Relaxed structures: P42/nmc ZrO2(001) on Fm-3m AgBr(100)

5 cells of ZrO2(001) on 4 of AgBr(100), with [2-10] along [011]; the film is strained by +0.9% and +0.9% in the plane and −0.2% along its normal. The learned potential PET-MAD placed the film on the substrate, for up to three pairs of terminations. DFT then relaxed up to 6 Å on each side of the interface, with the rest of the substrate held and the rest of the film rigid, and the same atoms of each slab alone.

The interface (32 Ag, 32 Br, 70 O and 35 Zr atoms), relaxed in r2SCAN+rVV10:
169
Lattice="8.1172 0 0 0 8.1172 0 0 0 53.76" pbc="T T F"
Br 4.055 0.018 6.682
Br 8.114 0.018 6.682
Br 4.055 4.076 6.682
Br 8.114 4.076 6.682
Ag 2.028 2.046 6.981
Ag 6.086 2.046 6.981
Ag 2.028 6.104 6.981
Ag 6.086 6.104 6.981
Ag 0.006 0.01 9.54
Ag 4.065 0.01 9.54
Ag 0.006 4.068 9.54
Ag 4.065 4.068 9.54
Br 2.035 2.041 9.755
Br 6.094 2.041 9.755
Br 2.035 6.1 9.755
Br 6.094 6.1 9.755
Br 0 0 12.573
Br 4.059 0 12.573
Ag 2.029 2.029 12.573
Ag 6.088 2.029 12.573
Br 0 4.059 12.573
Br 4.059 4.059 12.573
Ag 2.029 6.088 12.573
Ag 6.088 6.088 12.573
Ag 0 0 15.443
Ag 4.059 0 15.443
Br 2.029 2.029 15.443
Br 6.088 2.029 15.443
Ag 0 4.059 15.443
Ag 4.059 4.059 15.443
Br 2.029 6.088 15.443
Br 6.088 6.088 15.443
Br 0 0 18.312
Br 4.059 0 18.312
Ag 2.029 2.029 18.312
Ag 6.088 2.029 18.312
Br 0 4.059 18.312
Br 4.059 4.059 18.312
Ag 2.029 6.088 18.312
Ag 6.088 6.088 18.312
Ag 0 0 21.182
Ag 4.059 0 21.182
Br 2.029 2.029 21.182
Br 6.088 2.029 21.182
Ag 0 4.059 21.182
Ag 4.059 4.059 21.182
Br 2.029 6.088 21.182
Br 6.088 6.088 21.182
Ag 6.154 6.26 23.917
Br 4.056 0.148 23.979
Br 4.119 4.122 23.995
Ag 2.067 6.256 23.98
Br 0.038 0.232 24.14
Ag 2.139 2.133 24.084
Br 0.135 4.077 24.092
Ag 6.118 2.143 24.173
Ag 3.182 3.735 26.641
Br 6.14 6.08 26.618
Br 2.145 6.236 26.735
Ag 7.381 3.744 26.793
Br 5.247 1.983 27.005
Ag 7.988 7.965 27.019
Br 1.213 2.144 27.713
Ag 4.024 7.753 27.76
O 3.571 1.22 29.527
O 6.759 3.205 29.459
O 1.927 4.694 29.456
O 5.028 6.332 29.499
O 0.173 7.782 29.469
Zr 5.224 2.258 30.315
Zr 0.35 3.851 30.343
Zr 1.871 0.594 30.359
Zr 3.484 5.472 30.446
Zr 6.719 7.049 30.443
O 5.878 0.589 31.279
O 0.985 2.168 31.285
O 4.268 3.771 31.257
O 7.513 5.388 31.318
O 2.556 7.046 31.342
O 3.266 1.29 32.089
O 6.566 2.92 32.062
O 1.761 4.561 32.06
O 4.973 6.198 32.086
O 0.045 7.792 32.085
Zr 7.257 1.253 33.033
Zr 2.4 2.864 33.044
Zr 5.669 4.488 33.028
Zr 0.787 6.122 33.023
Zr 4.002 7.763 33.042
O 5.653 0.454 34.019
O 0.788 2.072 34.02
O 4.05 3.69 34.005
O 7.298 5.314 34.019
O 2.417 6.942 34.036
O 3.219 1.263 34.639
O 6.466 2.888 34.63
O 1.601 4.501 34.631
O 4.847 6.123 34.643
O 8.09 7.753 34.638
Zr 1.591 0.461 35.637
Zr 4.838 2.084 35.637
Zr 8.085 3.708 35.637
Zr 3.215 5.331 35.637
Zr 6.461 6.955 35.637
O 5.653 0.462 36.665
O 0.783 2.086 36.665
O 4.03 3.709 36.665
O 7.277 5.333 36.665
O 2.406 6.956 36.665
O 3.218 1.272 37.204
O 6.465 2.895 37.204
O 1.595 4.519 37.204
O 4.842 6.142 37.204
O 8.089 7.766 37.204
Zr 7.274 1.272 38.232
Zr 2.404 2.895 38.232
Zr 5.651 4.519 38.232
Zr 0.78 6.142 38.232
Zr 4.027 7.766 38.232
O 5.651 0.46 39.261
O 0.781 2.084 39.261
O 4.028 3.707 39.261
O 7.275 5.331 39.261
O 2.404 6.954 39.261
O 3.216 1.27 39.8
O 6.463 2.894 39.8
O 1.592 4.517 39.8
O 4.839 6.141 39.8
O 8.086 7.764 39.8
Zr 1.591 0.461 40.827
Zr 4.838 2.084 40.827
Zr 8.085 3.708 40.827
Zr 3.215 5.331 40.827
Zr 6.461 6.955 40.827
O 5.657 0.465 41.821
O 0.787 2.088 41.821
O 4.034 3.712 41.821
O 7.28 5.335 41.821
O 2.41 6.959 41.821
O 3.216 1.269 42.447
O 6.463 2.893 42.447
O 1.593 4.516 42.447
O 4.84 6.14 42.447
O 8.087 7.763 42.447
Zr 7.256 1.263 43.438
Zr 2.386 2.886 43.438
Zr 5.633 4.51 43.438
Zr 0.762 6.133 43.438
Zr 4.009 7.756 43.438
O 5.64 0.445 44.393
O 0.77 2.068 44.393
O 4.016 3.692 44.393
O 7.263 5.315 44.393
O 2.393 6.938 44.393
O 3.204 1.252 45.148
O 6.451 2.876 45.148
O 1.581 4.499 45.148
O 4.828 6.122 45.148
O 8.075 7.746 45.148
Zr 1.581 0.44 46.066
Zr 4.828 2.064 46.066
Zr 8.075 3.687 46.066
Zr 3.204 5.311 46.066
Zr 6.451 6.934 46.066
O 5.64 0.443 46.999
O 0.769 2.066 46.999
O 4.016 3.69 46.999
O 7.263 5.313 46.999
O 2.393 6.937 46.999

The strained slab of P42/nmc ZrO2(001) alone (70 O and 35 Zr atoms), relaxed in r2SCAN+rVV10:
105
Lattice="8.1172 0 0 0 8.1172 0 0 0 30.72" pbc="T T F"
O 3.638 1.559 6.588
O 6.886 3.182 6.588
O 2.016 4.805 6.588
O 5.263 6.428 6.588
O 0.392 8.052 6.588
Zr 2.054 0.766 7.503
Zr 5.301 2.39 7.503
Zr 0.431 4.013 7.503
Zr 3.678 5.636 7.503
Zr 6.925 7.26 7.503
O 5.987 0.703 8.409
O 1.116 2.327 8.41
O 4.363 3.95 8.41
O 7.611 5.573 8.41
O 2.741 7.197 8.409
O 3.412 1.445 9.224
O 6.659 3.068 9.224
O 1.79 4.692 9.223
O 5.037 6.315 9.223
O 0.166 7.939 9.224
Zr 7.316 1.368 10.177
Zr 2.446 2.991 10.177
Zr 5.692 4.614 10.178
Zr 0.822 6.238 10.178
Zr 4.07 7.861 10.177
O 5.714 0.563 11.158
O 0.843 2.187 11.158
O 4.089 3.81 11.158
O 7.337 5.433 11.158
O 2.467 7.057 11.157
O 3.267 1.372 11.781
O 6.513 2.995 11.781
O 1.643 4.62 11.781
O 4.89 6.242 11.781
O 0.02 7.865 11.781
Zr 1.636 0.571 12.78
Zr 4.883 2.195 12.78
Zr 0.013 3.818 12.78
Zr 3.26 5.442 12.78
Zr 6.506 7.065 12.78
O 5.699 0.573 13.808
O 0.828 2.196 13.808
O 4.075 3.82 13.808
O 7.322 5.443 13.808
O 2.452 7.066 13.808
O 3.264 1.382 14.347
O 6.51 3.006 14.347
O 1.64 4.629 14.347
O 4.887 6.253 14.347
O 0.017 7.876 14.347
Zr 7.319 1.382 15.375
Zr 2.449 3.006 15.375
Zr 5.696 4.629 15.375
Zr 0.825 6.253 15.375
Zr 4.072 7.876 15.375
O 5.696 0.571 16.404
O 0.826 2.194 16.404
O 4.073 3.818 16.404
O 7.32 5.441 16.404
O 2.45 7.064 16.404
O 3.261 1.381 16.943
O 6.508 3.004 16.943
O 1.637 4.628 16.943
O 4.884 6.251 16.943
O 0.014 7.874 16.943
Zr 1.636 0.571 17.971
Zr 4.883 2.195 17.971
Zr 0.013 3.818 17.971
Zr 3.26 5.442 17.971
Zr 6.506 7.065 17.971
O 5.702 0.575 18.964
O 0.832 2.199 18.964
O 4.079 3.822 18.964
O 7.326 5.446 18.964
O 2.455 7.069 18.964
O 3.261 1.38 19.59
O 6.508 3.003 19.59
O 1.638 4.627 19.59
O 4.885 6.25 19.59
O 0.015 7.874 19.59
Zr 7.301 1.373 20.581
Zr 2.431 2.997 20.581
Zr 5.678 4.62 20.581
Zr 0.807 6.244 20.581
Zr 4.054 7.867 20.581
O 5.685 0.555 21.536
O 0.815 2.178 21.536
O 4.062 3.802 21.536
O 7.309 5.425 21.536
O 2.438 7.049 21.536
O 3.25 1.362 22.292
O 6.497 2.986 22.292
O 1.626 4.609 22.292
O 4.873 6.233 22.292
O 0.003 7.856 22.292
Zr 1.626 0.551 23.209
Zr 4.873 2.174 23.209
Zr 0.003 3.798 23.209
Zr 3.249 5.421 23.209
Zr 6.496 7.045 23.209
O 5.685 0.553 24.142
O 0.815 2.177 24.142
O 4.062 3.8 24.142
O 7.309 5.424 24.142
O 2.438 7.047 24.142
